Relaxed structures: Fm-3m Co2MnSi(110) on Pm-3m ErMg(110)

1 cell of Co2MnSi(110) on 1 of ErMg(110), with [1-10] along [001]; the film is strained by −4.9% and −4.9% in the plane and +5.4% along its normal. The learned potential PET-MAD placed the film on the substrate, for up to three pairs of terminations. DFT then relaxed up to 6 Å on each side of the interface, with the rest of the substrate held and the rest of the film rigid, and the same atoms of each slab alone.

The interface (12 Co, 5 Er, 5 Mg, 6 Mn and 6 Si atoms), relaxed in r2SCAN+rVV10:
34
Lattice="3.7485 0 0 0 5.3012 0 0 0 38.4" pbc="T T F"
Mg 1.873 2.641 7.346
Er 3.748 5.29 7.5
Er 3.744 2.649 10.034
Mg 1.875 0 10.118
Er 0 0 12.768
Mg 1.874 2.651 12.768
Mg 1.874 0.006 15.411
Er 0.001 2.656 15.421
Er 3.748 0.007 18.069
Mg 1.875 2.658 18.145
Mn 0.002 2.658 20.264
Co 1.877 1.258 20.48
Co 1.877 4.057 20.48
Si 0.003 0.007 20.776
Si 1.877 2.658 22.469
Mn 1.877 0.008 22.568
Co 0.003 1.384 22.563
Co 0.003 3.933 22.563
Si 0.003 0.008 24.569
Co 1.877 1.323 24.576
Mn 0.003 2.658 24.598
Co 1.877 3.993 24.576
Mn 1.877 0.008 26.607
Co 0.003 1.333 26.607
Si 1.877 2.658 26.607
Co 0.003 3.984 26.607
Si 0.003 0.008 28.683
Co 1.877 1.333 28.683
Mn 0.003 2.658 28.683
Co 1.877 3.984 28.683
Mn 1.877 0.008 30.759
Co 0.003 1.333 30.759
Si 1.877 2.658 30.759
Co 0.003 3.984 30.759

The slab of Pm-3m ErMg(110) alone (5 Er and 5 Mg atoms), relaxed in r2SCAN+rVV10:
10
Lattice="3.7485 0 0 0 5.3012 0 0 0 24" pbc="T T F"
Mg 1.873 2.641 6.572
Er 3.748 5.29 6.726
Mg 1.875 0 9.345
Er 3.744 2.649 9.261
Er 0 0 11.995
Mg 1.874 2.651 11.995
Mg 1.874 0.005 14.556
Er 0 2.655 14.776
Er 0 0.005 17.114
Mg 1.874 2.655 17.481

The strained slab of Fm-3m Co2MnSi(110) alone (12 Co, 6 Mn and 6 Si atoms), relaxed in r2SCAN+rVV10:
24
Lattice="3.7485 0 0 0 5.3012 0 0 0 24" pbc="T T F"
Mn 0.015 2.662 6.726
Si 0.015 0.011 6.982
Co 1.89 1.274 7.044
Co 1.89 4.049 7.043
Mn 1.89 0.011 9.019
Co 0.015 1.364 8.98
Si 1.89 2.662 8.952
Co 0.015 3.96 8.98
Si 0.015 0.011 10.998
Co 1.89 1.325 11.018
Mn 0.015 2.662 11.013
Co 1.89 3.998 11.019
Mn 1.89 0.011 13.038
Co 0.015 1.336 13.038
Si 1.89 2.662 13.038
Co 0.015 3.987 13.038
Si 0.015 0.011 15.114
Co 1.89 1.336 15.114
Mn 0.015 2.662 15.114
Co 1.89 3.987 15.114
Mn 1.89 0.011 17.19
Co 0.015 1.336 17.19
Si 1.89 2.662 17.19
Co 0.015 3.987 17.19
